Relaxed structures: I4/mmm Ca4Sb2O(001) on Fd-3m Si(100)

5 cells of Ca4Sb2O(001) on 8 of Si(100), with [120] along [001]; the film is strained by +3.8% and +3.8% in the plane and −1.9% along its normal. The learned potential PET-MAD placed the film on the substrate, for up to three pairs of terminations. DFT then relaxed up to 6 Å on each side of the interface, with the rest of the substrate held and the rest of the film rigid, and the same atoms of each slab alone.

The interface (60 Ca, 16 H, 15 O, 30 Sb and 136 Si atoms), relaxed in r2SCAN+rVV10:
257
Lattice="7.6806 7.6806 0 -7.6806 7.6806 0 0 0 60.48" pbc="T T F"
H -1.917 5.5 7.214
H 1.923 5.5 7.214
H -5.758 9.34 7.214
H -1.918 9.34 7.214
H 1.923 9.34 7.214
H 5.763 9.34 7.214
H -1.917 13.18 7.214
H 1.923 13.18 7.214
H -1.926 3.691 8.364
H 1.915 3.691 8.364
H -5.766 7.531 8.364
H -1.926 7.531 8.364
H 1.915 7.531 8.364
H 5.755 7.531 8.364
H -1.926 11.371 8.364
H 1.915 11.371 8.364
Si -1.92 2.223 8.588
Si 1.92 2.223 8.588
Si -5.761 6.063 8.588
Si -1.92 6.063 8.588
Si 1.92 6.063 8.588
Si 5.76 6.063 8.588
Si -1.92 9.904 8.588
Si 1.92 9.904 8.588
Si -0.001 1.895 9.879
Si -3.842 5.736 9.879
Si -0.001 5.736 9.879
Si 3.839 5.736 9.879
Si -3.842 9.576 9.879
Si -0.001 9.576 9.879
Si 3.839 9.576 9.879
Si -0.001 13.416 9.879
Si 0 3.818 11.236
Si -3.84 7.658 11.236
Si 0 7.658 11.236
Si 3.84 7.658 11.236
Si -3.84 11.499 11.236
Si 0 11.499 11.236
Si 3.84 11.498 11.236
Si 0 15.339 11.236
Si -1.92 3.842 12.592
Si 1.92 3.842 12.592
Si -5.761 7.683 12.592
Si -1.921 7.683 12.592
Si 1.92 7.683 12.592
Si 5.76 7.683 12.592
Si -1.92 11.523 12.592
Si 1.92 11.523 12.592
Si -1.92 1.92 13.946
Si 1.92 1.92 13.946
Si -5.76 5.76 13.946
Si -1.92 5.76 13.946
Si 1.92 5.76 13.946
Si 5.76 5.76 13.946
Si -1.92 9.601 13.946
Si 1.92 9.601 13.946
Si 0 1.92 15.304
Si -3.84 5.76 15.304
Si 0 5.76 15.304
Si 3.84 5.76 15.304
Si -3.84 9.601 15.304
Si 0 9.601 15.304
Si 3.84 9.601 15.304
Si 0 13.441 15.304
Si 0 0 16.662
Si -3.84 3.84 16.662
Si 0 3.84 16.662
Si 3.84 3.84 16.662
Si -3.84 7.681 16.662
Si 0 7.681 16.662
Si 3.84 7.681 16.662
Si 0 11.521 16.662
Si -1.92 3.84 18.019
Si 1.92 3.84 18.019
Si -5.76 7.681 18.019
Si -1.92 7.681 18.019
Si 1.92 7.681 18.019
Si 5.76 7.681 18.019
Si -1.92 11.521 18.019
Si 1.92 11.521 18.019
Si -1.92 1.92 19.377
Si 1.92 1.92 19.377
Si -5.76 5.76 19.377
Si -1.92 5.76 19.377
Si 1.92 5.76 19.377
Si 5.76 5.76 19.377
Si -1.92 9.601 19.377
Si 1.92 9.601 19.377
Si 0 1.92 20.735
Si -3.84 5.76 20.735
Si 0 5.76 20.735
Si 3.84 5.76 20.735
Si -3.84 9.601 20.735
Si 0 9.601 20.735
Si 3.84 9.601 20.735
Si 0 13.441 20.735
Si 0 0 22.093
Si -3.84 3.84 22.093
Si 0 3.84 22.093
Si 3.84 3.84 22.093
Si -3.84 7.681 22.093
Si 0 7.681 22.093
Si 3.84 7.681 22.093
Si 0 11.521 22.093
Si -1.92 3.84 23.45
Si 1.92 3.84 23.45
Si -5.76 7.681 23.45
Si -1.92 7.681 23.45
Si 1.92 7.681 23.45
Si 5.76 7.681 23.45
Si -1.92 11.521 23.45
Si 1.92 11.521 23.45
Si -1.92 1.92 24.808
Si 1.92 1.92 24.808
Si -5.76 5.76 24.808
Si -1.92 5.76 24.808
Si 1.92 5.76 24.808
Si 5.76 5.76 24.808
Si -1.92 9.601 24.808
Si 1.92 9.601 24.808
Si 0.008 5.712 26.112
Si 0.003 9.567 26.09
Si -0.005 13.453 26.084
Si -0.023 1.932 26.159
Si -3.835 5.761 26.2
Si 3.836 5.76 26.242
Si -3.842 9.625 26.225
Si 3.861 9.586 26.243
Si 0.009 11.515 27.329
Si 0.031 7.632 27.385
Si -0.012 15.339 27.445
Si -0.006 3.849 27.535
Si -3.819 3.856 27.606
Si -3.824 7.687 27.574
Si 3.839 3.853 27.674
Si 3.851 7.656 27.68
Si -5.823 7.662 28.82
Si -1.804 7.763 28.797
Si -1.767 11.468 28.836
Si 1.825 11.558 28.756
Si 1.809 7.739 28.892
Si 1.835 3.849 29.041
Si -1.87 3.886 28.991
Si 5.872 7.641 28.984
Si 1.275 9.704 30.035
Si 1.11 1.809 30.13
Si -1.183 9.588 30.12
Si -0.959 13.252 30.147
Si 1.405 13.443 30.061
Si -1.298 1.933 30.167
Si 1.248 5.833 30.226
Si -1.277 5.962 30.189
Ca -3.526 10.326 31.754
Ca 5.446 7.561 32.219
Ca -0.817 3.92 32.356
Ca -5.04 5.574 32.581
Ca 0.815 8.762 32.566
Sb 1.129 1.187 32.75
Sb 2.345 5.744 32.66
Sb -2.082 7.018 32.706
Sb -0.814 12.112 32.735
Sb 3.936 10.331 32.904
Ca 4.712 4.988 34.944
Ca 0.107 14.215 34.95
Ca 1.71 3.409 34.954
O -5.241 5.743 35.027
Ca 0.111 6.435 34.993
Ca -4.424 8.058 34.976
Ca 3.212 8.081 34.993
O 0.841 8.837 35.021
Ca -1.463 9.618 34.983
Ca 1.653 11.116 35.027
Ca -1.415 1.889 35.056
O -0.619 4.148 35.116
Ca -2.913 4.89 35.055
O 5.488 7.307 35.089
O -3.688 10.337 35.211
Sb 0.896 1.125 37.147
Sb 2.433 5.734 37.147
Sb -2.176 7.27 37.147
Sb 3.969 10.342 37.147
Sb -0.64 11.878 37.147
Ca -0.642 4.197 37.549
Ca -5.25 5.733 37.549
Ca 5.502 7.269 37.549
Ca 0.894 8.805 37.549
Ca -3.714 10.341 37.549
Ca 0.894 1.125 40.315
Ca 2.43 5.733 40.315
Ca -2.179 7.269 40.315
Ca 3.966 10.342 40.315
Ca -0.642 11.878 40.315
Sb -0.641 4.195 40.717
Sb -5.249 5.732 40.717
Sb 5.504 7.268 40.717
Sb 0.895 8.804 40.717
Sb -3.713 10.34 40.717
O 0.894 1.125 42.918
Ca -1.411 1.891 42.92
Ca 1.664 3.428 42.918
Ca -2.945 4.964 42.918
Ca 4.734 4.963 42.92
O 2.43 5.733 42.918
Ca 0.125 6.5 42.92
O -2.178 7.269 42.918
Ca -4.483 8.036 42.92
Ca 3.2 8.037 42.918
Ca -1.409 9.573 42.918
O 3.966 10.342 42.918
Ca 1.661 11.108 42.92
O -0.642 11.878 42.918
Ca 0.127 14.181 42.918
Sb -0.64 4.197 45.12
Sb -5.248 5.734 45.12
Sb 5.505 7.27 45.12
Sb 0.896 8.806 45.12
Sb -3.712 10.342 45.12
Ca 0.894 1.124 45.523
Ca 2.43 5.733 45.523
Ca -2.178 7.269 45.523
Ca 3.966 10.341 45.523
Ca -0.642 11.877 45.523
Ca -0.642 4.197 48.289
Ca -5.251 5.733 48.289
Ca 5.502 7.269 48.289
Ca 0.894 8.806 48.289
Ca -3.715 10.342 48.289
Sb 0.895 1.123 48.691
Sb 2.431 5.731 48.691
Sb -2.177 7.268 48.691
Sb 3.967 10.34 48.691
Sb -0.641 11.876 48.691
Ca -1.409 1.892 50.891
Ca 1.662 3.427 50.893
O -0.643 4.195 50.945
Ca -2.947 4.963 50.893
Ca 4.735 4.964 50.891
O -5.252 5.731 50.945
Ca 0.127 6.5 50.891
O 5.501 7.267 50.945
Ca -4.481 8.037 50.891
Ca 3.198 8.035 50.893
O 0.893 8.803 50.945
Ca -1.41 9.571 50.893
O -3.715 10.339 50.945
Ca 1.663 11.109 50.891
Ca 0.126 14.18 50.893
Sb 0.893 1.126 53.113
Sb 2.429 5.734 53.113
Sb -2.18 7.271 53.113
Sb 3.965 10.343 53.113
Sb -0.644 11.879 53.113
Ca -0.643 4.197 53.339
Ca -5.251 5.733 53.339
Ca 5.502 7.269 53.339
Ca 0.893 8.805 53.339
Ca -3.715 10.341 53.339

The strained slab of I4/mmm Ca4Sb2O(001) alone (60 Ca, 15 O and 30 Sb atoms), relaxed in r2SCAN+rVV10:
105
Lattice="7.6806 7.6806 0 -7.6806 7.6806 0 0 0 34.56" pbc="T T F"
Ca -0.635 4.165 6.856
Ca -5.243 5.692 6.856
Ca 5.51 7.234 6.857
Ca 0.905 8.767 6.859
Ca -3.703 10.305 6.856
Sb 0.901 1.094 7.082
Sb 2.437 5.702 7.082
Sb -2.171 7.235 7.082
Sb 3.972 10.308 7.084
Sb -0.635 11.844 7.083
O -5.243 5.697 9.249
O 5.511 7.234 9.249
O -3.706 10.305 9.25
Ca -1.399 1.855 9.305
Ca 1.671 3.392 9.303
O -0.634 4.165 9.25
Ca -2.939 4.928 9.305
Ca 4.745 4.927 9.305
Ca 0.135 6.46 9.306
Ca -4.476 8 9.304
Ca 3.206 8 9.306
O 0.902 8.769 9.253
Ca -1.403 9.534 9.306
Ca 1.67 11.072 9.307
Ca 0.135 14.144 9.304
Sb 0.905 1.089 11.512
Sb 2.441 5.698 11.512
Sb -2.167 7.234 11.512
Sb 3.977 10.306 11.512
Sb -0.631 11.842 11.512
Ca -0.634 4.161 11.914
Ca -5.242 5.697 11.914
Ca 5.511 7.233 11.914
Ca 0.902 8.769 11.914
Ca -3.706 10.305 11.914
Ca 0.902 1.089 14.681
Ca 2.438 5.698 14.681
Ca -2.17 7.234 14.681
Ca 3.974 10.306 14.681
Ca -0.634 11.842 14.681
Sb -0.632 4.16 15.083
Sb -5.241 5.696 15.083
Sb 5.512 7.232 15.083
Sb 0.904 8.768 15.083
Sb -3.705 10.304 15.083
O 0.902 1.089 17.283
Ca -1.402 1.855 17.285
Ca 1.672 3.392 17.283
Ca -2.936 4.929 17.283
Ca 4.742 4.928 17.285
O 2.438 5.698 17.283
Ca 0.134 6.464 17.285
O -2.17 7.234 17.283
Ca -4.475 8 17.285
Ca 3.208 8.001 17.283
Ca -1.4 9.537 17.283
O 3.974 10.306 17.283
Ca 1.67 11.072 17.285
O -0.634 11.842 17.283
Ca 0.136 14.145 17.283
Sb -0.631 4.162 19.485
Sb -5.24 5.698 19.485
Sb 5.513 7.234 19.485
Sb 0.905 8.77 19.485
Sb -3.704 10.306 19.485
Ca 0.902 1.089 19.888
Ca 2.438 5.697 19.888
Ca -2.17 7.233 19.888
Ca 3.975 10.305 19.888
Ca -0.634 11.841 19.888
Ca -0.634 4.161 22.654
Ca -5.242 5.698 22.654
Ca 5.51 7.234 22.654
Ca 0.902 8.77 22.654
Ca -3.706 10.306 22.654
Sb 0.904 1.087 23.056
Sb 2.44 5.696 23.056
Sb -2.169 7.232 23.056
Sb 3.976 10.304 23.056
Sb -0.632 11.84 23.056
Ca -1.401 1.856 25.256
Ca 1.67 3.391 25.258
O -0.635 4.159 25.31
Ca -2.938 4.927 25.258
Ca 4.744 4.929 25.256
O -5.243 5.696 25.31
Ca 0.135 6.465 25.256
O 5.51 7.232 25.31
Ca -4.473 8.001 25.256
Ca 3.206 8 25.258
O 0.901 8.768 25.31
Ca -1.402 9.536 25.258
O -3.707 10.304 25.31
Ca 1.672 11.073 25.256
Ca 0.134 14.144 25.258
Sb 0.901 1.09 27.478
Sb 2.437 5.699 27.478
Sb -2.171 7.235 27.478
Sb 3.973 10.307 27.478
Sb -0.635 11.843 27.478
Ca -0.634 4.161 27.704
Ca -5.243 5.697 27.704
Ca 5.51 7.233 27.704
Ca 0.902 8.77 27.704
Ca -3.707 10.306 27.704
